Relaxed structures from a DFT study of the etch step (*Ge)(*GeH)2GeH + HBr(g) → (*Ge)(*GeH)GeHBr + *GeH2 (HBr breaking the Ge-Ge chain bond) on Ge(110), with one H on each top Ge atom

They can include metastable forms, forms that only their symmetry keeps from distorting, and reference structures, such as a clean host or a free molecule. Many lattices were held, and may come from another functional. Learned potentials proposed many of the starting structures, and made any amorphous part.

A slab (1 Br, 60 Ge and 25 H atoms), relaxed in r2SCAN+rVV10 with the first 24 atoms held:
86
Lattice="11.9997 0 0 0 11.3135 0 0 0 27.5" pbc="T T F"
H 2 0.518 6
H 6 0.518 6
H 10 0.518 6
H 0 3.724 6
H 4 3.724 6
H 8 3.724 6
H 2 6.175 6
H 6 6.175 6
H 10 6.175 6
H 0 9.381 6
H 4 9.381 6
H 8 9.381 6
Ge 2 1.414 7.253
Ge 6 1.414 7.253
Ge 10 1.414 7.253
Ge 0 2.828 7.253
Ge 4 2.828 7.253
Ge 8 2.828 7.253
Ge 2 7.071 7.253
Ge 6 7.071 7.253
Ge 10 7.071 7.253
Ge 0 8.485 7.253
Ge 4 8.485 7.253
Ge 8 8.485 7.253
Ge 0.002 4.243 9.238
Ge 4 4.243 9.236
Ge 8 4.245 9.232
Ge 2.001 5.658 9.239
Ge 5.999 5.657 9.238
Ge 10.002 5.656 9.237
Ge 0.001 9.899 9.237
Ge 4 9.899 9.237
Ge 8 9.899 9.237
Ge 2.001 11.312 9.237
Ge 6 11.311 9.237
Ge 10.001 11.311 9.237
Ge 2.002 1.406 11.235
Ge 6 1.406 11.234
Ge 10.002 1.406 11.234
Ge 0.002 2.824 11.232
Ge 4.001 2.825 11.229
Ge 8.001 2.823 11.221
Ge 2.001 7.066 11.238
Ge 5.999 7.067 11.235
Ge 10.001 7.067 11.235
Ge 0.002 8.484 11.232
Ge 4 8.486 11.234
Ge 8 8.484 11.232
Ge 0.003 4.231 13.234
Ge 4.001 4.226 13.231
Ge 8.001 4.242 13.21
Ge 2.003 5.648 13.234
Ge 5.996 5.65 13.231
Ge 10.005 5.651 13.232
Ge 0.003 9.888 13.236
Ge 4.003 9.892 13.238
Ge 8.001 9.889 13.237
Ge 2.002 11.308 13.235
Ge 6.004 11.31 13.236
Ge 10.002 11.304 13.232
Ge 2.006 1.416 15.217
Ge 6.001 1.42 15.217
Ge 10.008 1.416 15.212
Ge 0.007 2.807 15.217
Ge 4.002 2.805 15.213
Ge 8.006 2.798 15.174
Ge 2 7.073 15.216
Ge 5.998 7.071 15.215
Ge 9.997 7.074 15.215
Ge -0.001 8.458 15.215
Ge 3.999 8.461 15.216
Ge 7.997 8.46 15.217
H 8.029 3.73 16.418
H 2.005 0.507 16.472
H 6.022 0.521 16.469
H 9.987 0.517 16.473
H 0.002 3.713 16.474
H 3.998 3.716 16.454
H 2.002 6.167 16.472
H 5.999 6.159 16.469
H 9.999 6.165 16.47
H -0.001 9.364 16.471
H 4.002 9.366 16.473
H 7.998 9.364 16.474
H 6.951 3.487 17.84
Br 6.133 3.238 18.988

A slab (1 Br, 60 Ge and 25 H atoms), relaxed in r2SCAN+rVV10 with the first 24 atoms held:
86
Lattice="11.9997 0 0 0 11.3135 0 0 0 27.5" pbc="T T F"
H 2 0.518 6
H 6 0.518 6
H 10 0.518 6
H 0 3.724 6
H 4 3.724 6
H 8 3.724 6
H 2 6.175 6
H 6 6.175 6
H 10 6.175 6
H 0 9.381 6
H 4 9.381 6
H 8 9.381 6
Ge 2 1.414 7.253
Ge 6 1.414 7.253
Ge 10 1.414 7.253
Ge 0 2.828 7.253
Ge 4 2.828 7.253
Ge 8 2.828 7.253
Ge 2 7.071 7.253
Ge 6 7.071 7.253
Ge 10 7.071 7.253
Ge 0 8.485 7.253
Ge 4 8.485 7.253
Ge 8 8.485 7.253
Ge 2.005 0.004 9.236
Ge 4.001 4.235 9.248
Ge 7.993 4.243 9.235
Ge 11.994 4.236 9.233
Ge 1.994 5.646 9.231
Ge 5.994 5.657 9.236
Ge 9.998 5.658 9.234
Ge 0.01 9.909 9.23
Ge 3.999 9.903 9.236
Ge 7.993 9.906 9.235
Ge 9.999 11.307 9.234
Ge 5.999 0.008 9.26
Ge 1.999 1.4 11.243
Ge 9.995 1.398 11.231
Ge 3.998 2.814 11.249
Ge 8.006 2.822 11.227
Ge 11.995 2.813 11.22
Ge 1.987 7.05 11.227
Ge 5.984 7.074 11.225
Ge 10.013 7.115 11.196
Ge 0.011 8.514 11.231
Ge 3.975 8.473 11.219
Ge 7.988 8.492 11.227
Ge 6.002 1.406 11.29
Ge 9.969 0.006 13.246
Ge 4.03 4.22 13.248
Ge 11.98 4.238 13.195
Ge 8.053 4.308 13.155
Ge 2 5.613 13.212
Ge 6.02 5.652 13.206
Ge 10.036 5.713 13.169
Ge 3.975 9.841 13.242
Ge 11.994 9.919 13.244
Ge 2 0.01 13.261
Ge 8.011 9.852 13.264
Ge 6.001 11.242 13.271
Ge 9.905 1.449 15.213
Ge 1.895 1.484 15.218
Ge 11.898 2.835 15.179
Ge 1.977 7.022 15.188
Ge 6.019 7.032 15.206
Ge 10.036 7.068 15.192
Ge 3.99 8.37 15.211
Ge 8.02 8.417 15.237
Ge 0.018 8.465 15.198
Ge 3.915 2.845 15.271
Ge 8.216 3.184 15.279
Ge 5.306 0.855 15.448
H 6.795 2.847 15.713
H 4.226 11.145 15.842
H 8.74 4.207 16.298
H 11.906 3.753 16.426
H 1.939 6.117 16.444
H 6.019 6.098 16.441
H 10.087 6.148 16.433
H 1.88 0.589 16.481
H 9.921 0.581 16.49
H 3.982 3.724 16.531
H 3.962 9.196 16.517
H 0.037 9.348 16.47
H 8.029 9.312 16.493
Br 6.66 0.552 17.349

A slab (1 Br, 60 Ge and 25 H atoms), relaxed in r2SCAN+rVV10 with the first 24 atoms held:
86
Lattice="11.9997 0 0 0 11.3135 0 0 0 27.5" pbc="T T F"
H 2 0.518 6
H 6 0.518 6
H 10 0.518 6
H 0 3.724 6
H 4 3.724 6
H 8 3.724 6
H 2 6.175 6
H 6 6.175 6
H 10 6.175 6
H 0 9.381 6
H 4 9.381 6
H 8 9.381 6
Ge 2 1.414 7.253
Ge 6 1.414 7.253
Ge 10 1.414 7.253
Ge 0 2.828 7.253
Ge 4 2.828 7.253
Ge 8 2.828 7.253
Ge 2 7.071 7.253
Ge 6 7.071 7.253
Ge 10 7.071 7.253
Ge 0 8.485 7.253
Ge 4 8.485 7.253
Ge 8 8.485 7.253
Ge 6.001 -0.001 9.236
Ge 10 -0.001 9.236
Ge -0.001 4.247 9.234
Ge 3.997 4.243 9.237
Ge 7.998 4.247 9.235
Ge 1.999 5.658 9.238
Ge 5.997 5.656 9.237
Ge 9.998 5.658 9.238
Ge 0 9.899 9.237
Ge 4.001 9.899 9.237
Ge 8 9.899 9.237
Ge 2 11.312 9.238
Ge 1.997 1.411 11.234
Ge 5.999 1.415 11.228
Ge 9.999 1.414 11.229
Ge 0 2.832 11.229
Ge 3.997 2.829 11.232
Ge 8 2.833 11.232
Ge 1.999 7.067 11.236
Ge 5.998 7.064 11.236
Ge 9.998 7.063 11.24
Ge 3.999 8.484 11.232
Ge 7.997 8.481 11.229
Ge 11.998 8.482 11.232
Ge 5.995 0.004 13.224
Ge 10.002 0.002 13.225
Ge 0.002 4.239 13.232
Ge 3.998 4.237 13.233
Ge 7.998 4.227 13.245
Ge 6.001 5.65 13.234
Ge 9.996 5.649 13.239
Ge 2.001 5.657 13.234
Ge 3.999 9.897 13.23
Ge 7.998 9.906 13.217
Ge 11.998 9.894 13.231
Ge 1.998 11.312 13.232
Ge 2.003 1.425 15.213
Ge 5.994 1.418 15.207
Ge 10.006 1.421 15.209
Ge 0.003 2.812 15.21
Ge 4.002 2.809 15.208
Ge 7.997 2.795 15.223
Ge 2.003 7.085 15.214
Ge 5.994 7.082 15.212
Ge 10.006 7.083 15.216
Ge 0.004 8.472 15.214
Ge 4 8.477 15.215
Ge 8.001 8.462 15.185
H 5.971 0.503 16.447
H 8 9.377 16.449
H 2.005 0.518 16.469
H 10.028 0.501 16.453
H 0 3.717 16.467
H 4.007 3.709 16.461
H 7.995 3.696 16.475
H 2.004 6.179 16.471
H 6.009 6.184 16.473
H 9.991 6.185 16.478
H 0 9.376 16.472
H 4.005 9.38 16.473
H 8.009 10.555 17.812
Br 8.006 0.13 18.936

A slab (1 Br, 60 Ge and 25 H atoms), relaxed in r2SCAN+rVV10 with the first 24 atoms held:
86
Lattice="11.9997 0 0 0 11.3135 0 0 0 27.5" pbc="T T F"
H 2 0.518 6
H 6 0.518 6
H 10 0.518 6
H 0 3.724 6
H 4 3.724 6
H 8 3.724 6
H 2 6.175 6
H 6 6.175 6
H 10 6.175 6
H 0 9.381 6
H 4 9.381 6
H 8 9.381 6
Ge 2 1.414 7.253
Ge 6 1.414 7.253
Ge 10 1.414 7.253
Ge 0 2.828 7.253
Ge 4 2.828 7.253
Ge 8 2.828 7.253
Ge 2 7.071 7.253
Ge 6 7.071 7.253
Ge 10 7.071 7.253
Ge 0 8.485 7.253
Ge 4 8.485 7.253
Ge 8 8.485 7.253
Ge 2 0 9.239
Ge 9.999 0 9.238
Ge 0 4.244 9.237
Ge 3.999 4.244 9.235
Ge 8 4.246 9.233
Ge 2 5.658 9.238
Ge 5.999 5.658 9.239
Ge 10 5.658 9.238
Ge 0 9.902 9.234
Ge 3.999 9.9 9.236
Ge 8 9.899 9.237
Ge 5.999 11.312 9.238
Ge 1.996 1.406 11.239
Ge 5.994 1.406 11.237
Ge 9.995 1.408 11.237
Ge 3.996 2.825 11.228
Ge 7.993 2.824 11.223
Ge 11.996 2.824 11.231
Ge 1.999 7.069 11.235
Ge 5.998 7.066 11.238
Ge 10 7.069 11.235
Ge -0.001 8.488 11.23
Ge 3.999 8.487 11.233
Ge 7.998 8.486 11.234
Ge 5.996 0 13.241
Ge 0.001 4.232 13.231
Ge 3.996 4.228 13.229
Ge 7.996 4.243 13.213
Ge 5.992 5.649 13.234
Ge 2 5.65 13.229
Ge 10.002 5.65 13.228
Ge 3.999 9.891 13.238
Ge 7.995 9.892 13.239
Ge 11.998 9.893 13.234
Ge 1.999 11.308 13.24
Ge 9.996 11.307 13.236
Ge 2.001 1.419 15.223
Ge 5.989 1.429 15.222
Ge 10.002 1.425 15.215
Ge 0.003 2.811 15.216
Ge 3.992 2.817 15.217
Ge 7.997 2.803 15.179
Ge 2.002 7.072 15.211
Ge 6.001 7.067 15.22
Ge 10.001 7.072 15.21
Ge 0.002 8.457 15.207
Ge 4.003 8.457 15.215
Ge 7.999 8.456 15.215
H 8.021 3.736 16.423
H 2.002 0.516 16.48
H 6.009 0.533 16.476
H 9.983 0.527 16.476
H -0.001 3.719 16.471
H 3.985 3.731 16.455
H 1.999 6.165 16.467
H 6 6.156 16.474
H 10.001 6.164 16.465
H 0 9.361 16.466
H 4.002 9.362 16.472
H 8.001 9.359 16.473
H 6.911 3.609 17.804
Br 6.076 3.486 18.963

A slab (1 Br, 60 Ge and 25 H atoms), relaxed in r2SCAN+rVV10 with the first 24 atoms held:
86
Lattice="11.9997 0 0 0 11.3135 0 0 0 27.5" pbc="T T F"
H 2 0.518 6
H 6 0.518 6
H 10 0.518 6
H 0 3.724 6
H 4 3.724 6
H 8 3.724 6
H 2 6.175 6
H 6 6.175 6
H 10 6.175 6
H 0 9.381 6
H 4 9.381 6
H 8 9.381 6
Ge 2 1.414 7.253
Ge 6 1.414 7.253
Ge 10 1.414 7.253
Ge 0 2.828 7.253
Ge 4 2.828 7.253
Ge 8 2.828 7.253
Ge 2 7.071 7.253
Ge 6 7.071 7.253
Ge 10 7.071 7.253
Ge 0 8.485 7.253
Ge 4 8.485 7.253
Ge 8 8.485 7.253
Ge 2.008 0.006 9.236
Ge 4 4.236 9.247
Ge 7.993 4.241 9.236
Ge 11.993 4.238 9.232
Ge 1.994 5.648 9.232
Ge 5.995 5.656 9.236
Ge 9.997 5.659 9.236
Ge 0.012 9.909 9.23
Ge 4.002 9.903 9.235
Ge 7.996 9.906 9.234
Ge 10.002 11.307 9.234
Ge 6.002 0.008 9.259
Ge 2.003 1.4 11.245
Ge 9.998 1.397 11.231
Ge 4.001 2.816 11.249
Ge 8.009 2.822 11.23
Ge 11.998 2.812 11.218
Ge 1.99 7.053 11.228
Ge 5.987 7.076 11.225
Ge 10.015 7.121 11.195
Ge 0.015 8.516 11.232
Ge 3.978 8.476 11.22
Ge 7.99 8.497 11.229
Ge 6.004 1.407 11.289
Ge 9.97 0.007 13.248
Ge 4.036 4.223 13.247
Ge 11.987 4.244 13.19
Ge 8.064 4.312 13.156
Ge 2.007 5.617 13.213
Ge 6.028 5.652 13.206
Ge 10.043 5.719 13.166
Ge 3.977 9.843 13.245
Ge 11.995 9.921 13.247
Ge 2.001 0.014 13.266
Ge 8.011 9.855 13.269
Ge 6.001 11.246 13.275
Ge 1.89 1.495 15.22
Ge 9.908 1.454 15.215
Ge 11.895 2.848 15.176
Ge 1.981 7.025 15.191
Ge 6.022 7.03 15.208
Ge 10.04 7.069 15.194
Ge 3.995 8.37 15.213
Ge 8.022 8.416 15.24
Ge 0.021 8.469 15.203
Ge 3.913 2.851 15.27
Ge 8.211 3.18 15.276
Ge 5.303 0.863 15.448
H 6.777 2.829 15.659
H 4.227 11.149 15.843
H 8.695 4.197 16.321
H 11.904 3.766 16.423
H 1.944 6.116 16.445
H 6.021 6.095 16.443
H 10.089 6.142 16.43
H 1.874 0.602 16.486
H 9.927 0.589 16.494
H 3.985 3.729 16.53
H 3.969 9.196 16.52
H 8.03 9.312 16.496
H 0.041 9.354 16.474
Br 6.655 0.575 17.353

A slab (1 Br, 60 Ge and 25 H atoms), relaxed in r2SCAN+rVV10 with the first 24 atoms held:
86
Lattice="11.9997 0 0 0 11.3135 0 0 0 27.5" pbc="T T F"
H 2 0.518 6
H 6 0.518 6
H 10 0.518 6
H 0 3.724 6
H 4 3.724 6
H 8 3.724 6
H 2 6.175 6
H 6 6.175 6
H 10 6.175 6
H 0 9.381 6
H 4 9.381 6
H 8 9.381 6
Ge 2 1.414 7.253
Ge 6 1.414 7.253
Ge 10 1.414 7.253
Ge 0 2.828 7.253
Ge 4 2.828 7.253
Ge 8 2.828 7.253
Ge 2 7.071 7.253
Ge 6 7.071 7.253
Ge 10 7.071 7.253
Ge 0 8.485 7.253
Ge 4 8.485 7.253
Ge 8 8.485 7.253
Ge 2.009 0.005 9.237
Ge 4.001 4.236 9.246
Ge 7.994 4.24 9.238
Ge 11.994 4.236 9.233
Ge 1.993 5.647 9.231
Ge 5.996 5.655 9.236
Ge 9.998 5.657 9.235
Ge 0.013 9.91 9.229
Ge 4.003 9.901 9.238
Ge 7.997 9.906 9.235
Ge 10.002 11.308 9.235
Ge 6.002 0.007 9.259
Ge 2.005 1.4 11.244
Ge 9.998 1.399 11.233
Ge 0 2.813 11.222
Ge 4.003 2.817 11.248
Ge 8.01 2.825 11.236
Ge 1.988 7.051 11.229
Ge 5.989 7.074 11.226
Ge 10.015 7.115 11.197
Ge 0.012 8.515 11.23
Ge 3.978 8.471 11.221
Ge 7.99 8.494 11.229
Ge 6.006 1.408 11.288
Ge 9.971 0.008 13.248
Ge 4.036 4.225 13.246
Ge 11.988 4.241 13.197
Ge 8.059 4.308 13.168
Ge 2.006 5.618 13.219
Ge 6.027 5.655 13.212
Ge 10.042 5.714 13.172
Ge 3.98 9.841 13.244
Ge 11.996 9.922 13.244
Ge 2.005 0.01 13.262
Ge 8.012 9.856 13.267
Ge 6.003 11.245 13.27
Ge 9.919 1.449 15.219
Ge 1.904 1.487 15.217
Ge 11.908 2.839 15.18
Ge 1.98 7.028 15.196
Ge 6.022 7.034 15.214
Ge 10.04 7.075 15.195
Ge 3.994 8.374 15.218
Ge 8.022 8.42 15.241
Ge 0.021 8.474 15.202
Ge 3.923 2.85 15.266
Ge 8.236 3.191 15.296
Ge 5.314 0.861 15.446
H 6.817 2.874 15.757
H 4.233 11.153 15.845
H 8.784 4.22 16.296
H 11.916 3.755 16.429
H 6.023 6.099 16.449
H 10.092 6.157 16.438
H 1.889 0.596 16.484
H 9.94 0.579 16.495
H 3.981 3.728 16.527
H 1.941 6.122 16.452
H 3.966 9.204 16.522
H 8.034 9.314 16.498
H 0.04 9.361 16.472
Br 6.674 0.553 17.342
